Relaxed point defects in Ta4C2N (R-3m)

Each is one defect in a periodic cell, named by the atoms that it adds and removes. Nearby atoms may have rearranged, and its site needn't be the most stable one. Unless it was free, the lattice is the bulk crystal's, which may come from another functional.

Cu in place of one Ta atom (C18CuN9Ta35), relaxed in r2SCAN:
63
Lattice="-1.5682 -0.9054 -10.0357 -7.841 0.9054 10.0357 10.9774 6.3378 -20.0715" pbc="T T T"
Ta 9.416 5.436 -26.352
Ta 6.238 3.601 -23.869
C 4.709 4.53 -22.656
C 7.819 4.514 -22.638
Cu 9.404 5.429 -21.771
Ta 4.712 2.721 -21.443
Ta 3.13 5.428 -21.44
Ta 6.288 5.428 -21.442
N 3.149 3.621 -20.074
N 6.271 3.621 -20.073
Ta 7.87 4.544 -18.751
Ta 4.702 4.542 -18.702
C 4.704 2.716 -17.49
C 3.138 5.432 -17.484
C 6.28 5.437 -17.486
C 9.414 5.435 -17.494
Ta 3.141 3.629 -16.302
Ta 6.282 3.627 -16.323
Ta 4.711 6.333 -16.279
Ta 7.853 6.34 -16.303
Ta 0.003 1.81 -13.79
Ta 3.136 1.81 -13.794
Ta 1.57 4.533 -13.796
Ta 4.742 4.506 -13.83
C 0.002 0.001 -12.611
C -1.563 2.718 -12.62
C 1.573 2.721 -12.61
C 4.705 2.717 -12.618
C 3.16 5.42 -12.596
Ta -1.575 0.902 -11.404
Ta 1.571 0.907 -11.377
Ta 0.004 3.637 -11.407
Ta 3.14 3.639 -11.403
N -1.492 -0.861 -9.959
N -3.131 1.822 -10.038
N 0.018 1.805 -10.006
N 3.125 1.804 -10.003
N 1.572 4.45 -9.965
Ta -1.556 2.706 -8.666
Ta 4.699 2.713 -8.666
Ta 3.12 5.446 -8.715
Ta 0.016 0.009 -8.644
Ta 1.57 2.708 -8.646
C 0.008 3.626 -7.451
C 3.142 3.629 -7.451
C -1.567 0.907 -7.449
C 1.573 0.908 -7.398
Ta -3.128 1.811 -6.267
Ta 3.15 1.819 -6.254
Ta 1.576 4.537 -6.268
Ta -0.001 1.819 -6.243
Ta -6.272 0.003 -3.754
Ta -3.131 -0.001 -3.76
Ta -0.007 -0.004 -3.75
Ta -1.568 2.759 -3.794
C -4.698 0.907 -2.574
C -1.567 0.931 -2.561
Ta -3.12 1.805 -1.367
N -6.269 0.019 0.029
N -3.201 0.042 0.071
Ta -1.564 0.885 1.321
Ta -4.71 0.911 1.39
C -3.127 1.812 2.585

Cu in place of one C atom (C17CuN9Ta36), relaxed in r2SCAN:
63
Lattice="-1.5682 -0.9054 -10.0357 -7.841 0.9054 10.0357 10.9774 6.3378 -20.0715" pbc="T T T"
Ta 9.548 5.512 -26.229
Ta 6.274 3.623 -23.832
C 4.699 4.532 -22.661
C 7.842 4.527 -22.654
Ta 4.699 2.713 -21.461
Ta 3.138 5.437 -21.431
Ta 6.277 5.437 -21.438
Ta 9.404 5.429 -21.411
N 6.225 3.594 -20.11
Ta 7.74 4.469 -18.795
Ta 4.705 4.533 -18.703
C 4.704 2.716 -17.487
C 3.14 5.433 -17.479
C 6.269 5.434 -17.478
Cu 9.408 5.432 -17.458
Ta 3.13 3.629 -16.312
Ta 6.285 3.629 -16.314
Ta 4.706 6.349 -16.307
Ta 7.707 6.422 -16.195
Ta 0.001 1.798 -13.789
Ta 3.13 1.807 -13.81
Ta 1.564 4.53 -13.789
Ta 4.7 4.53 -13.813
C 0.001 0.001 -12.61
C -1.567 2.709 -12.625
C 1.571 2.712 -12.62
C 4.7 2.713 -12.646
C 3.141 5.432 -12.612
Ta -1.564 0.904 -11.395
Ta 1.573 0.908 -11.392
Ta 0.006 3.623 -11.402
Ta 3.138 3.615 -11.409
N -1.544 -0.891 -10.052
N 1.571 4.496 -10.057
N 4.749 4.5 -10.075
N 0.004 1.808 -10.032
N 3.133 1.809 -10.039
Ta 3.233 5.377 -8.76
Ta -0.021 -0.012 -8.659
Ta -1.562 2.714 -8.667
Ta 1.566 2.737 -8.665
Ta 4.696 2.711 -8.669
C 1.57 0.906 -7.471
C -1.566 0.908 -7.443
C 0 3.618 -7.442
C 3.138 3.619 -7.445
Ta -3.134 1.802 -6.276
Ta 0.01 1.806 -6.271
Ta 3.131 1.808 -6.268
Ta 1.574 4.368 -6.159
Ta -6.284 0.008 -3.754
Ta -3.136 -0.005 -3.753
Ta -1.568 2.711 -3.777
Ta 0.003 0.002 -3.746
C -4.706 0.91 -2.584
C -1.566 0.91 -2.576
Ta -3.141 1.816 -1.373
N -6.274 0.005 0.004
N -3.162 0.018 -0.021
N -1.57 2.768 -0.039
Ta -1.568 1.017 1.275
Ta -4.688 0.893 1.371
C -3.138 1.813 2.591

Cu in place of one N atom (C18CuN8Ta36), relaxed in r2SCAN:
63
Lattice="-1.5682 -0.9054 -10.0357 -7.841 0.9054 10.0357 10.9774 6.3378 -20.0715" pbc="T T T"
Ta 9.416 5.436 -26.343
Ta 6.274 3.622 -23.878
C 4.73 4.518 -22.699
C 7.824 4.517 -22.703
Ta 3.216 5.391 -21.463
Ta 9.339 5.392 -21.467
Ta 4.71 2.719 -21.441
Ta 6.281 5.44 -21.444
N 3.159 3.591 -20.07
N 6.277 3.624 -20.077
Ta 4.697 4.534 -18.699
Ta 7.849 4.531 -18.701
C 4.709 2.719 -17.485
C 3.137 5.434 -17.474
C 6.274 5.433 -17.485
C 9.417 5.437 -17.477
Ta 3.154 3.618 -16.281
Ta 6.279 3.625 -16.314
Ta 4.72 6.333 -16.283
Ta 7.834 6.332 -16.285
Ta 0.016 1.818 -13.819
Ta 3.137 1.811 -13.79
Ta 1.573 4.516 -13.821
Ta 4.706 4.514 -13.824
C -1.563 2.742 -12.663
C 0 0 -12.627
C 1.575 2.72 -12.62
C 4.708 2.718 -12.62
C 3.142 5.437 -12.631
Ta 1.568 0.905 -11.404
Ta -1.564 0.995 -11.427
Ta 0.011 3.625 -11.408
Ta 3.142 3.636 -11.405
Cu -1.564 -0.903 -10.034
N -3.151 1.846 -10.034
N 0.022 1.847 -10.033
N 3.14 1.813 -10.027
N 1.555 4.496 -10.036
Ta -1.566 2.706 -8.663
Ta 1.565 2.717 -8.661
Ta 4.707 2.718 -8.664
Ta 0.078 0.045 -8.637
Ta 3.14 5.347 -8.641
C -1.566 0.905 -7.438
C 1.593 0.92 -7.401
C 0.001 3.622 -7.449
C 3.14 3.6 -7.406
Ta -3.13 1.828 -6.245
Ta 0.003 1.826 -6.247
Ta 3.143 1.814 -6.226
Ta 1.56 4.524 -6.249
Ta -6.258 0.01 -3.784
Ta -3.143 0.01 -3.785
Ta 0.002 0.001 -3.762
Ta -1.578 2.724 -3.788
C -4.698 0.909 -2.584
C -1.561 0.908 -2.595
Ta -3.121 1.809 -1.369
N -6.231 0.001 0.003
N -3.17 0.004 0
Ta -4.705 0.903 1.375
Ta -1.64 0.951 1.394
C -3.153 1.824 2.63

Li in place of one Ta atom (C18LiN9Ta35), relaxed in r2SCAN:
63
Lattice="-1.5682 -0.9054 -10.0357 -7.841 0.9054 10.0357 10.9774 6.3378 -20.0715" pbc="T T T"
Ta 9.417 5.437 -26.355
Ta 6.243 3.604 -23.871
C 4.709 4.531 -22.659
C 7.847 4.53 -22.626
Ta 4.711 2.72 -21.451
Ta 3.116 5.427 -21.448
Ta 6.301 5.427 -21.45
Li 9.411 5.433 -21.331
N 3.149 3.62 -20.081
N 6.27 3.62 -20.079
Ta 7.865 4.541 -18.753
Ta 4.703 4.541 -18.71
C 4.702 2.715 -17.496
C 3.137 5.433 -17.492
C 6.281 5.439 -17.493
C 9.415 5.436 -17.498
Ta 3.142 3.629 -16.308
Ta 6.283 3.627 -16.33
Ta 4.712 6.335 -16.292
Ta 7.853 6.34 -16.31
Ta 0.001 1.811 -13.797
Ta 3.137 1.811 -13.801
Ta 4.737 4.508 -13.834
Ta 1.57 4.556 -13.78
C 0 0 -12.619
C -1.563 2.718 -12.623
C 1.572 2.723 -12.618
C 4.706 2.717 -12.623
C 3.134 5.435 -12.588
Ta -1.583 0.891 -11.412
Ta 1.571 0.907 -11.385
Ta 0.009 3.649 -11.414
Ta 3.136 3.649 -11.411
N -1.515 -0.875 -9.994
N -3.131 1.822 -10.045
N 0.017 1.806 -10.018
N 3.127 1.805 -10.016
N 1.572 4.474 -9.999
Ta 0.012 0.007 -8.661
Ta -1.556 2.708 -8.674
Ta 1.57 2.714 -8.662
Ta 4.699 2.713 -8.674
Ta 3.122 5.444 -8.718
C -1.568 0.905 -7.456
C 0.01 3.625 -7.457
C 3.142 3.63 -7.458
C 1.572 0.908 -7.418
Ta -3.127 1.811 -6.273
Ta 0.001 1.818 -6.256
Ta 3.148 1.817 -6.266
Ta 1.576 4.536 -6.274
Ta -6.272 0.001 -3.761
Ta -1.569 2.754 -3.798
Ta -3.11 -0.014 -3.744
Ta -0.027 -0.016 -3.738
C -4.697 0.905 -2.582
C -1.567 0.902 -2.552
Ta -3.113 1.796 -1.376
N -6.269 0.017 0.018
N -3.18 0.03 0.037
Ta -1.565 0.887 1.318
Ta -4.706 0.908 1.373
C -3.126 1.811 2.578

Li in place of one C atom (C17LiN9Ta36), relaxed in r2SCAN:
63
Lattice="-1.5682 -0.9054 -10.0357 -7.841 0.9054 10.0357 10.9774 6.3378 -20.0715" pbc="T T T"
Li 7.842 4.527 -27.237
Ta 9.579 5.53 -26.269
Ta 6.278 3.625 -23.842
C 4.706 4.529 -22.66
C 7.847 4.53 -22.666
Ta 4.705 2.716 -21.46
Ta 3.141 5.433 -21.428
Ta 6.285 5.432 -21.441
Ta 9.409 5.432 -21.419
N 3.149 3.619 -20.081
N 6.266 3.618 -20.084
Ta 4.709 4.526 -18.708
Ta 7.869 4.543 -18.746
C 4.708 2.718 -17.478
C 3.151 5.429 -17.502
C 6.266 5.431 -17.5
Ta 3.13 3.633 -16.321
Ta 6.295 3.634 -16.321
Ta 4.709 6.354 -16.304
Ta 7.682 6.441 -16.234
Ta 0.002 1.801 -13.79
Ta 3.135 1.81 -13.809
Ta 1.566 4.532 -13.805
Ta 4.705 4.53 -13.811
C 0.004 0.002 -12.61
C -1.566 2.716 -12.625
C 1.576 2.72 -12.621
C 4.706 2.717 -12.638
C 3.142 5.432 -12.62
Ta -1.565 0.909 -11.393
Ta 1.578 0.911 -11.395
Ta 0.006 3.632 -11.405
Ta 3.148 3.624 -11.406
N -1.541 -0.89 -10.056
N 1.575 4.499 -10.061
N -3.133 1.823 -10.045
N 0.002 1.815 -10.037
N 3.142 1.814 -10.041
Ta -0.01 -0.006 -8.671
Ta -1.567 2.721 -8.673
Ta 1.57 2.731 -8.676
Ta 4.705 2.717 -8.674
Ta 3.108 5.451 -8.707
C -1.563 0.92 -7.466
C 1.573 0.908 -7.476
C -0.005 3.616 -7.464
C 3.15 3.617 -7.466
Ta -3.129 1.799 -6.285
Ta 0.017 1.806 -6.268
Ta 3.132 1.808 -6.266
Ta 1.578 4.337 -6.199
Ta -6.28 0.006 -3.754
Ta -3.133 -0.005 -3.769
Ta 0.008 0.005 -3.751
Ta -1.565 2.715 -3.775
C -4.697 0.91 -2.586
C -1.565 0.91 -2.585
Ta -3.129 1.819 -1.37
N -6.268 0 -0.001
N -3.157 0.019 -0.026
Ta -1.566 0.871 1.328
Ta -4.691 0.899 1.36
C -3.134 1.825 2.57

Li in place of one N atom (C18LiN8Ta36), relaxed in r2SCAN:
63
Lattice="-1.5682 -0.9054 -10.0357 -7.841 0.9054 10.0357 10.9774 6.3378 -20.0715" pbc="T T T"
Ta 9.416 5.436 -26.351
Ta 6.275 3.623 -23.868
C 4.711 4.528 -22.673
C 7.842 4.528 -22.677
Ta 4.712 2.72 -21.439
Ta 3.186 5.411 -21.422
Ta 6.282 5.44 -21.44
Ta 9.369 5.409 -21.426
N 3.16 3.59 -20.07
N 6.277 3.624 -20.076
Ta 4.699 4.534 -18.699
Ta 7.847 4.53 -18.702
C 4.71 2.719 -17.486
C 3.137 5.435 -17.481
C 6.274 5.432 -17.484
C 9.417 5.437 -17.483
Ta 3.15 3.622 -16.29
Ta 6.281 3.626 -16.309
Ta 4.716 6.336 -16.292
Ta 7.84 6.334 -16.294
Ta 0.012 1.815 -13.811
Ta 3.136 1.811 -13.795
Ta 1.572 4.521 -13.813
Ta 4.706 4.52 -13.814
C 0 0 -12.621
C -1.563 2.721 -12.637
C 1.575 2.72 -12.621
C 4.707 2.718 -12.618
C 3.142 5.437 -12.624
Ta 1.57 0.907 -11.403
Ta -1.562 0.959 -11.386
Ta 0.011 3.625 -11.404
Ta 3.141 3.634 -11.405
Li -1.564 -0.903 -10.034
N -3.152 1.847 -10.034
N 0.021 1.848 -10.033
N 3.141 1.813 -10.028
N 1.555 4.494 -10.036
Ta 0.048 0.028 -8.679
Ta -1.565 2.708 -8.664
Ta 1.565 2.717 -8.664
Ta 4.705 2.716 -8.665
Ta 3.138 5.383 -8.683
C -1.566 0.905 -7.445
C 1.575 0.909 -7.427
C 0.001 3.623 -7.448
C 3.14 3.621 -7.431
Ta -3.13 1.822 -6.254
Ta 0.005 1.821 -6.256
Ta 1.564 4.528 -6.258
Ta 3.142 1.814 -6.237
Ta -6.264 0.008 -3.775
Ta -3.14 0.006 -3.777
Ta 0.001 0.001 -3.753
Ta -1.574 2.721 -3.778
C -4.698 0.91 -2.585
C -1.561 0.908 -2.588
Ta -3.123 1.809 -1.369
N -6.23 0 0.003
N -3.171 0.005 0
Ta -4.706 0.902 1.371
Ta -1.61 0.932 1.353
C -3.135 1.814 2.604

Bi in place of one Ta atom (BiC18N9Ta35), relaxed in r2SCAN:
63
Lattice="-1.5682 -0.9054 -10.0357 -7.841 0.9054 10.0357 10.9774 6.3378 -20.0715" pbc="T T T"
Bi 9.417 5.437 -25.817
Ta 6.279 3.625 -23.854
C 4.704 4.522 -22.676
C 7.844 4.528 -22.634
Ta 4.701 2.714 -21.473
Ta 3.156 5.423 -21.427
Ta 6.263 5.426 -21.438
Ta 9.405 5.43 -21.405
N 6.266 3.618 -20.167
N 4.721 6.333 -20.078
Ta 4.777 4.483 -18.727
Ta 7.767 4.484 -18.728
C 3.169 5.413 -17.594
C 9.378 5.415 -17.595
C 4.705 2.717 -17.485
C 6.272 5.432 -17.484
Ta 7.84 6.33 -16.351
Ta 3.147 3.624 -16.35
Ta 6.275 3.623 -16.291
Ta 4.71 6.33 -16.35
Ta -0.002 1.805 -13.805
Ta 3.133 1.809 -13.808
Ta 4.693 4.532 -13.814
Ta 1.568 4.463 -13.702
C 0.034 0.02 -12.587
C -1.573 2.718 -12.641
C 1.572 2.677 -12.596
C 4.702 2.715 -12.638
C 3.136 5.433 -12.589
Ta -1.567 0.927 -11.391
Ta 1.572 0.908 -11.392
Ta -0.01 3.616 -11.403
Ta 3.15 3.62 -11.392
N 0.004 1.827 -10.042
N 3.139 1.812 -10.04
N 1.558 4.505 -10.043
N 4.72 4.51 -10.047
Ta -0.02 -0.012 -8.7
Ta 1.571 2.715 -8.674
Ta 4.699 2.713 -8.674
Ta -1.571 2.801 -8.691
Ta 3.136 5.449 -8.701
C -1.569 0.943 -7.558
C 1.568 0.905 -7.462
C 3.136 3.621 -7.463
C -0.001 3.622 -7.449
Ta -3.129 1.819 -6.314
Ta -0.004 1.819 -6.314
Ta 3.14 1.813 -6.268
Ta 1.561 4.53 -6.315
Ta -6.279 0.001 -3.769
Ta -1.57 2.704 -3.779
Ta -3.192 0.032 -3.666
Ta 0.054 0.031 -3.655
C -4.737 0.929 -2.56
C -1.568 0.905 -2.553
Ta -3.131 1.824 -1.356
N -3.161 0.002 -0.007
N 0.004 0.002 -0.016
N -1.575 2.738 -0.011
Ta -1.554 0.897 1.335
Ta -4.705 0.908 1.362
C -3.137 1.81 2.573

Bi in place of one C atom (BiC17N9Ta36), relaxed in r2SCAN:
63
Lattice="-1.5682 -0.9054 -10.0357 -7.841 0.9054 10.0357 10.9774 6.3378 -20.0715" pbc="T T T"
Ta 9.65 5.572 -26.09
Ta 6.3 3.637 -23.833
C 4.7 4.544 -22.69
C 7.848 4.531 -22.627
Ta 3.153 5.427 -21.424
Ta 9.405 5.43 -21.366
Ta 6.274 5.452 -21.443
N 6.171 3.563 -20.218
Ta 1.91 4.323 -18.87
Ta 7.498 4.329 -18.835
Ta 4.695 4.514 -18.731
Bi 9.424 5.441 -17.554
C 4.699 2.713 -17.475
C 3.138 5.435 -17.46
C 6.255 5.44 -17.461
Ta 3.141 3.619 -16.304
Ta 6.264 3.616 -16.311
Ta 4.708 6.361 -16.299
Ta 7.61 6.465 -16.068
Ta 0.015 1.791 -13.773
Ta 3.127 1.805 -13.806
Ta 1.573 4.537 -13.756
Ta 4.694 4.546 -13.833
C -1.556 2.704 -12.655
C 4.7 2.714 -12.686
C 0.012 0.007 -12.57
C 1.586 2.71 -12.611
C 3.15 5.433 -12.59
Ta 6.273 3.621 -11.483
Ta -1.564 0.923 -11.388
Ta 1.59 0.918 -11.383
Ta 0.017 3.613 -11.407
Ta 3.157 3.608 -11.398
N 4.845 4.459 -10.191
N -1.542 -0.89 -10.02
N 0.016 1.81 -10.04
N 3.122 1.803 -10.043
N 1.567 4.498 -10.022
Ta -3.143 0.398 -8.833
Ta -0.018 -0.01 -8.663
Ta -1.584 2.714 -8.696
Ta 1.572 2.739 -8.658
Ta 4.717 2.724 -8.717
C 1.572 0.908 -7.466
C -1.565 0.906 -7.424
C -0.002 3.602 -7.425
C 3.138 3.616 -7.424
Ta -3.137 1.816 -6.268
Ta 0.021 1.802 -6.264
Ta 3.123 1.803 -6.256
Ta 1.563 4.263 -6.032
Ta -1.557 2.697 -3.797
Ta -6.282 0.023 -3.737
Ta -3.125 -0.001 -3.72
Ta 0.013 0.007 -3.707
C -4.701 0.924 -2.576
C -1.561 0.916 -2.554
Ta -3.138 1.835 -1.362
N -1.557 2.871 -0.155
N -6.266 0.014 -0.004
N -3.162 0.013 0.013
Ta -4.683 0.897 1.377
C -3.14 1.815 2.612

Bi in place of one N atom (BiC18N8Ta36), relaxed in r2SCAN:
63
Lattice="-1.5682 -0.9054 -10.0357 -7.841 0.9054 10.0357 10.9774 6.3378 -20.0715" pbc="T T T"
Ta 9.415 5.436 -26.337
Ta 6.273 3.621 -23.926
C 4.788 4.479 -22.799
C 7.766 4.484 -22.805
Ta 3.341 5.311 -21.588
Ta 9.211 5.318 -21.591
Ta 4.709 2.719 -21.456
Ta 6.279 5.429 -21.463
N 3.166 3.579 -20.07
N 6.277 3.624 -20.091
Ta 4.703 4.529 -18.698
Ta 7.847 4.531 -18.7
C 4.707 2.718 -17.479
C 3.145 5.432 -17.469
C 6.275 5.435 -17.483
C 9.412 5.434 -17.482
Ta 3.17 3.617 -16.264
Ta 6.275 3.623 -16.33
Ta 4.725 6.319 -16.263
Ta 7.831 6.325 -16.277
Ta 0.024 1.818 -13.828
Ta 3.142 1.814 -13.775
Ta 1.582 4.504 -13.841
Ta 4.7 4.5 -13.841
C -1.568 2.812 -12.763
C 0.006 0.003 -12.622
C 1.573 2.72 -12.621
C 4.71 2.719 -12.625
C 3.14 5.429 -12.635
Ta -1.571 1.143 -11.552
Ta 1.571 0.907 -11.404
Ta 0.001 3.628 -11.427
Ta 3.144 3.629 -11.406
Bi -1.564 -0.903 -10.035
N 3.14 1.813 -10.013
N -3.159 1.858 -10.034
N 0.031 1.859 -10.031
N 1.545 4.483 -10.037
Ta -1.568 2.714 -8.663
Ta 1.575 2.713 -8.642
Ta 4.708 2.718 -8.648
Ta 0.205 0.118 -8.513
Ta 3.147 5.2 -8.516
C -1.564 0.913 -7.434
C 0.003 3.622 -7.447
C 1.651 0.953 -7.299
C 3.144 3.53 -7.306
Ta -3.124 1.842 -6.228
Ta -0.005 1.838 -6.228
Ta 3.145 1.815 -6.179
Ta 1.552 4.524 -6.241
Ta -6.255 0.017 -3.792
Ta -3.149 0.023 -3.805
Ta 0.002 0.001 -3.767
Ta -1.594 2.726 -3.805
C -4.699 0.907 -2.585
C -1.569 0.91 -2.599
Ta -3.126 1.813 -1.37
N -6.215 0.002 0.005
N -3.186 0.002 -0.002
Ta -4.703 0.913 1.394
Ta -1.764 1.032 1.519
C -3.212 1.863 2.73

Rh in place of one Ta atom (C18N9RhTa35), relaxed in r2SCAN:
63
Lattice="-1.5682 -0.9054 -10.0357 -7.841 0.9054 10.0357 10.9774 6.3378 -20.0715" pbc="T T T"
Rh 9.42 5.439 -26.218
Ta 6.272 3.621 -23.843
C 4.703 4.531 -22.658
C 7.843 4.528 -22.666
Ta 4.709 2.719 -21.434
Ta 3.14 5.439 -21.433
Ta 6.278 5.433 -21.438
Ta 9.413 5.434 -21.439
N 6.273 3.621 -20.188
Ta 4.83 4.472 -18.736
Ta 7.729 4.462 -18.74
Ta 1.57 4.581 -18.663
C 3.18 5.413 -17.516
C 9.38 5.415 -17.511
C 4.702 2.714 -17.444
C 6.278 5.45 -17.439
Ta 6.281 3.626 -16.259
Ta 3.139 3.654 -16.313
Ta 4.688 6.336 -16.31
Ta 7.872 6.334 -16.316
Ta -0.001 1.807 -13.803
Ta 3.139 1.812 -13.799
Ta 1.572 4.545 -13.816
Ta 4.703 4.527 -13.803
C -0.007 -0.004 -12.632
C -1.565 2.713 -12.622
C 1.567 2.73 -12.635
C 4.71 2.719 -12.62
C 3.146 5.429 -12.625
Ta -1.561 0.905 -11.397
Ta 1.571 0.907 -11.403
Ta 0.003 3.626 -11.402
Ta 3.132 3.622 -11.413
N 0.011 1.802 -10.024
N 3.143 1.815 -10.045
N 1.587 4.529 -10.028
N 4.693 4.525 -10.024
Ta 1.578 2.715 -8.661
Ta 4.705 2.716 -8.657
Ta -1.554 2.852 -8.701
Ta -3.089 -0.026 -8.627
Ta -0.045 -0.026 -8.63
C -1.563 0.952 -7.481
C 1.564 0.903 -7.446
C 0.018 3.617 -7.403
C 3.142 3.634 -7.444
Ta -3.107 1.797 -6.278
Ta -0.01 1.797 -6.274
Ta 3.145 1.816 -6.263
Ta 1.58 4.556 -6.28
Ta -6.276 0.001 -3.767
Ta -3.119 -0.006 -3.78
Ta -0.015 -0.009 -3.767
Ta -1.569 2.715 -3.767
C -4.693 0.897 -2.6
C -1.567 0.915 -2.589
Ta -3.138 1.807 -1.377
N -6.275 0.014 0.011
N -3.125 0.015 0.007
N -0.001 0 0.002
N -1.576 2.707 0.012
Ta -4.701 0.915 1.374
C -3.122 1.809 2.592

Rh in place of one C atom (C17N9RhTa36), relaxed in r2SCAN:
63
Lattice="-1.5682 -0.9054 -10.0357 -7.841 0.9054 10.0357 10.9774 6.3378 -20.0715" pbc="T T T"
Ta 9.604 5.545 -26.205
Ta 6.271 3.621 -23.833
C 4.693 4.529 -22.661
C 7.845 4.529 -22.662
Ta 4.695 2.711 -21.443
Ta 3.13 5.428 -21.415
Ta 6.279 5.433 -21.44
Ta 9.4 5.427 -21.398
N 6.21 3.585 -20.126
Ta 7.704 4.448 -18.852
Ta 4.705 4.537 -18.712
C 4.708 2.718 -17.491
C 3.153 5.431 -17.479
C 6.261 5.432 -17.483
Rh 9.389 5.421 -17.368
Ta 3.134 3.629 -16.317
Ta 6.292 3.633 -16.325
Ta 4.705 6.359 -16.301
Ta 7.647 6.475 -16.164
Ta 0 1.787 -13.78
Ta 3.126 1.805 -13.82
Ta 1.572 4.525 -13.782
Ta 4.7 4.531 -13.823
C 0.002 0.001 -12.592
C -1.573 2.705 -12.626
C 1.571 2.704 -12.621
C 4.698 2.712 -12.647
C 3.142 5.431 -12.613
Ta -1.575 0.902 -11.38
Ta 1.575 0.909 -11.391
Ta 0.004 3.626 -11.404
Ta 3.13 3.62 -11.409
N 1.57 4.496 -10.053
N 4.751 4.487 -10.087
N -1.552 -0.896 -10.042
N 0.01 1.809 -10.037
N 3.133 1.809 -10.044
Ta 3.275 5.375 -8.803
Ta -0.027 -0.015 -8.667
Ta -1.559 2.712 -8.676
Ta 1.568 2.746 -8.669
Ta 4.703 2.715 -8.677
C 1.573 0.908 -7.484
C 3.155 3.611 -7.454
C -1.561 0.92 -7.443
C -0.006 3.612 -7.447
Ta -3.131 1.805 -6.281
Ta 0.019 1.801 -6.266
Ta 3.123 1.803 -6.253
Ta 1.59 4.291 -6.128
Ta -1.567 2.711 -3.788
Ta -6.293 0.012 -3.744
Ta -3.137 0.004 -3.746
Ta 0.008 0.004 -3.728
C -4.714 0.914 -2.585
C -1.566 0.911 -2.577
Ta -3.141 1.807 -1.373
N -1.579 2.776 -0.051
N -6.269 0.009 -0.001
N -3.162 0.017 -0.017
Ta -1.549 1.054 1.233
Ta -4.679 0.89 1.367
C -3.136 1.832 2.582

Rh in place of one N atom (C18N8RhTa36), relaxed in r2SCAN:
63
Lattice="-1.5682 -0.9054 -10.0357 -7.841 0.9054 10.0357 10.9774 6.3378 -20.0715" pbc="T T T"
Ta 9.41 5.433 -26.356
Ta 6.271 3.621 -23.882
C 4.736 4.508 -22.718
C 7.809 4.508 -22.721
Ta 3.255 5.363 -21.49
Ta 9.291 5.364 -21.493
Ta 4.693 2.71 -21.43
Ta 6.275 5.449 -21.438
N 6.273 3.622 -20.081
Ta 4.681 4.539 -18.7
Ta 7.858 4.537 -18.707
C 4.71 2.719 -17.486
C 3.139 5.429 -17.467
C 6.269 5.429 -17.486
C 9.407 5.431 -17.473
Ta 3.156 3.611 -16.267
Ta 6.276 3.624 -16.32
Ta 4.721 6.328 -16.267
Ta 7.825 6.329 -16.272
Ta 0.016 1.82 -13.836
Ta 3.133 1.809 -13.787
Ta 1.569 4.508 -13.84
Ta 4.704 4.504 -13.84
C -1.568 2.753 -12.682
C 0.002 0.001 -12.634
C 1.573 2.718 -12.621
C 4.699 2.713 -12.621
C 3.138 5.429 -12.64
Ta -1.569 1.043 -11.454
Ta 1.551 0.896 -11.401
Ta 0.015 3.615 -11.403
Ta 3.138 3.648 -11.407
N 3.136 1.811 -10.026
N 0.022 1.85 -10.034
N 1.546 4.488 -10.038
N 4.725 4.491 -10.036
Ta -1.57 2.69 -8.665
Ta 1.553 2.722 -8.669
Ta 4.716 2.723 -8.677
Ta 0.119 0.068 -8.614
Ta 3.137 5.295 -8.617
C -1.57 0.909 -7.431
C 1.6 0.924 -7.386
C -0.005 3.62 -7.45
C 3.137 3.585 -7.389
Ta -3.136 1.833 -6.231
Ta -0.001 1.83 -6.232
Ta 3.138 1.812 -6.225
Ta 1.552 4.518 -6.236
Ta -6.257 0.009 -3.8
Ta -3.153 0.01 -3.804
Ta -0.001 0 -3.751
Ta -1.588 2.727 -3.805
C -4.701 0.909 -2.586
C -1.571 0.909 -2.605
Ta -3.113 1.799 -1.371
N -6.228 0 0.002
N -3.182 0 -0.002
Rh 0 0 0
N -1.589 2.752 0
Ta -4.707 0.889 1.367
Ta -1.687 0.975 1.418
C -3.168 1.829 2.646

Ca in place of one Ta atom (C18CaN9Ta35), relaxed in r2SCAN:
63
Lattice="-1.5682 -0.9054 -10.0357 -7.841 0.9054 10.0357 10.9774 6.3378 -20.0715" pbc="T T T"
Ta 9.417 5.437 -26.352
Ta 6.242 3.604 -23.877
C 4.709 4.52 -22.684
C 7.8 4.503 -22.674
Ta 3.161 5.427 -21.458
Ta 6.259 5.427 -21.459
Ta 4.713 2.721 -21.446
Ca 9.413 5.435 -21.246
N 3.149 3.62 -20.078
N 6.271 3.62 -20.076
Ta 4.702 4.535 -18.71
Ta 7.834 4.523 -18.71
C 4.702 2.715 -17.496
C 3.146 5.436 -17.48
C 6.272 5.443 -17.484
C 9.413 5.435 -17.498
Ta 3.143 3.626 -16.309
Ta 6.28 3.626 -16.337
Ta 4.712 6.334 -16.291
Ta 7.852 6.341 -16.306
Ta 0.005 1.809 -13.804
Ta 3.134 1.809 -13.808
Ta 1.569 4.54 -13.803
Ta 4.739 4.506 -13.84
C 0.001 0 -12.626
C -1.572 2.723 -12.648
C 1.573 2.721 -12.625
C 4.716 2.723 -12.647
C 3.183 5.408 -12.636
Ta -1.56 0.929 -11.422
Ta 1.572 0.908 -11.395
Ta -0.011 3.612 -11.423
Ta 3.159 3.611 -11.422
N -1.461 -0.844 -9.965
N -3.131 1.822 -10.042
N 0.016 1.805 -10.017
N 3.127 1.805 -10.017
N 1.573 4.409 -9.97
Ta 0.009 0.005 -8.656
Ta -1.563 2.709 -8.674
Ta 1.57 2.714 -8.658
Ta 4.702 2.715 -8.673
Ta 3.152 5.425 -8.672
C -1.56 0.912 -7.444
C 1.572 0.908 -7.41
C 0.009 3.615 -7.449
C 3.142 3.619 -7.444
Ta -3.129 1.814 -6.274
Ta 0 1.819 -6.255
Ta 3.149 1.818 -6.263
Ta 1.576 4.535 -6.27
Ta -6.272 0.005 -3.768
Ta -3.124 -0.006 -3.768
Ta -0.013 -0.007 -3.762
Ta -1.569 2.757 -3.804
C -4.698 0.907 -2.589
C -1.566 0.958 -2.6
Ta -3.134 1.835 -1.386
N -6.27 0.016 0.019
N -3.236 0.063 0.066
Ta -4.706 0.908 1.378
Ta -1.567 0.922 1.363
C -3.136 1.817 2.591
